Relaxed surfaces of CdBe3Te4 (Pmn21)

Miller indices refer to the conventional cell with roughly a = 8.2 Å, b = 7.1 Å, c = 6.8 Å. A slab's termination, or an adsorbate's site, needn't be the most stable one. Unless it was free, the lattice is the bulk crystal's, which may come from another functional.

A (100) slab (12 Be, 4 Cd and 16 Te atoms), relaxed in r2SCAN+rVV10 with the first 16 atoms held:
32
Lattice="6.8053 0 0 0 7.1231 0 0 0 29.0146" pbc="T T F"
Te 4.012 1.115 11.32
Cd 6.792 1.162 11.32
Te 0.973 5.671 11.32
Be 3.43 5.845 11.32
Te 4.378 4.646 13.206
Be 3.432 2.4 13.376
Be 0.03 4.723 13.394
Te 0.975 2.477 13.565
Be 0.027 1.278 15.45
Te 4.376 1.452 15.45
Te 0.609 6.008 15.45
Cd 3.39 5.961 15.45
Te 0.975 2.477 17.336
Be 3.432 2.4 17.524
Be 0.03 4.723 17.506
Te 4.378 4.646 17.695
Te 4.358 1.578 7.117
Te 0.475 5.896 7.131
Cd 3.131 6.311 7.589
Be 6.537 0.931 7.716
Te 0.975 2.483 9.016
Be 3.449 2.369 9.234
Be 0.017 4.736 9.234
Te 4.36 4.635 9.428
Te 0.982 5.701 19.546
Te 4.039 1.1 19.55
Cd 0.04 1.242 19.706
Be 3.464 5.782 19.657
Be 3.171 2.711 21.133
Be 6.662 4.287 21.116
Te 4.378 4.694 21.649
Te 0.997 2.447 22.042

A (110) slab (12 Be, 4 Cd and 16 Te atoms), relaxed in r2SCAN+rVV10:
32
Lattice="6.8053 0 0 0 10.9072 0 0 0 24.6712" pbc="T T F"
Te 1.005 9.865 7.096
Te 4.432 7.827 7.499
Be 3.202 9.784 7.915
Be 6.626 8.218 8.286
Te 1.007 3.437 8.47
Cd 0.153 0.836 9.001
Te 4.111 0.672 9.233
Be 3.124 2.863 9.268
Cd 3.455 7.06 9.993
Te 0.656 7.022 10.21
Be 0.102 4.569 10.425
Te 4.418 4.454 10.496
Te 1.007 10.825 11.564
Be 3.477 10.889 11.557
Be 0.069 8.615 12.004
Te 4.407 8.691 12.111
Te 1.004 3.741 12.56
Be 3.471 3.816 12.668
Be 0.075 1.542 13.114
Te 4.409 1.606 13.107
Be 3.505 7.862 14.246
Te 1.015 7.978 14.175
Te 4.059 5.409 14.461
Cd 0.052 5.372 14.678
Te 0.709 0.852 15.438
Be 6.527 9.568 15.403
Cd 3.556 0.689 15.67
Te 4.409 8.994 16.201
Be 3.223 4.213 16.385
Be 6.605 2.647 16.756
Te 1.029 4.604 17.172
Te 4.408 2.566 17.575

A (120) slab (24 Be, 8 Cd and 32 Te atoms), relaxed in r2SCAN+rVV10:
64
Lattice="6.8053 0 0 0 17.9904 0 0 0 26.7498" pbc="T T F"
Te 4.391 1.374 7.228
Te 0.996 3.79 7.355
Te 4.407 8.305 7.693
Be 6.653 1.786 7.767
Be 3.265 3.339 7.917
Te 0.543 11.012 8.203
Be 6.581 8.78 8.461
Cd 3.207 10.575 8.598
Te 3.886 15.508 8.565
Be 3.548 17.9 9.027
Te 1.048 0.203 9.055
Cd 6.493 15.797 9.183
Te 4.419 4.882 9.32
Be 0.085 4.704 9.432
Te 1.008 7.006 9.513
Be 3.487 7.134 9.617
Be 0.076 11.851 10.443
Te 4.421 12 10.633
Be 3.477 14.305 10.651
Te 1.018 14.068 10.86
Te 4.432 0.739 11.183
Be 0.086 0.946 11.206
Cd 3.457 3.336 11.46
Te 0.669 3.351 11.482
Te 4.06 8.035 11.88
Cd 0.042 8.038 11.956
Be 3.485 10.438 12.304
Te 1.022 10.623 12.319
Te 4.426 15.284 12.703
Be 0.078 15.119 12.873
Te 1.035 17.406 12.9
Be 3.499 17.495 13.06
Be 0.096 4.288 13.69
Te 4.438 4.377 13.85
Be 3.481 6.664 13.877
Te 1.023 6.499 14.047
Te 4.425 11.16 14.431
Be 0.082 11.345 14.445
Cd 3.445 13.745 14.794
Te 0.658 13.747 14.87
Te 4.072 0.441 15.268
Cd 0.054 0.457 15.29
Be 3.489 2.846 15.544
Te 1.03 3.053 15.567
Te 4.42 7.715 15.89
Be 0.075 7.478 16.099
Te 1.018 9.783 16.117
Be 3.479 9.932 16.306
Be 0.084 14.649 17.133
Te 4.411 14.776 17.237
Be 3.488 17.079 17.318
Te 1.017 16.901 17.429
Cd 3.09 5.986 17.567
Te 4.45 3.59 17.695
Be 0.146 3.883 17.723
Te 0.483 6.275 18.185
Cd 6.609 11.208 18.152
Be 3.178 13.003 18.289
Te 3.945 10.771 18.547
Be 6.667 0.453 18.832
Be 3.251 2.006 18.982
Te 1.004 13.478 19.056
Te 4.399 0.002 19.394
Te 0.989 2.419 19.521

A (010) slab (12 Be, 4 Cd and 16 Te atoms), relaxed in r2SCAN+rVV10:
32
Lattice="6.8053 0 0 0 8.2601 0 0 0 26.3954" pbc="T T F"
Te 3.859 0 7.023
Te 4.365 4.13 7.305
Cd 6.449 0 7.713
Be 6.592 4.13 7.955
Be 3.548 2.05 8.381
Be 3.548 6.21 8.381
Te 1.036 2.227 8.56
Te 1.036 6.033 8.56
Te 4.424 1.893 10.687
Te 4.424 6.367 10.687
Be 0.071 2.066 10.833
Be 0.071 6.194 10.833
Te 1.026 0 11.773
Be 3.494 0 11.888
Cd 3.444 4.13 12.008
Te 0.663 4.13 12.099
Te 4.066 0 14.296
Cd 0.042 0 14.387
Be 0.091 4.13 14.508
Te 4.429 4.13 14.622
Be 3.474 2.064 15.563
Be 3.474 6.196 15.563
Te 1.022 2.237 15.708
Te 1.022 6.023 15.708
Te 4.438 1.903 17.836
Te 4.438 6.357 17.836
Be 0.145 2.08 18.015
Be 0.145 6.181 18.015
Be 3.189 0 18.44
Cd 3.046 4.13 18.682
Te 0.963 0 19.09
Te 0.456 4.13 19.372
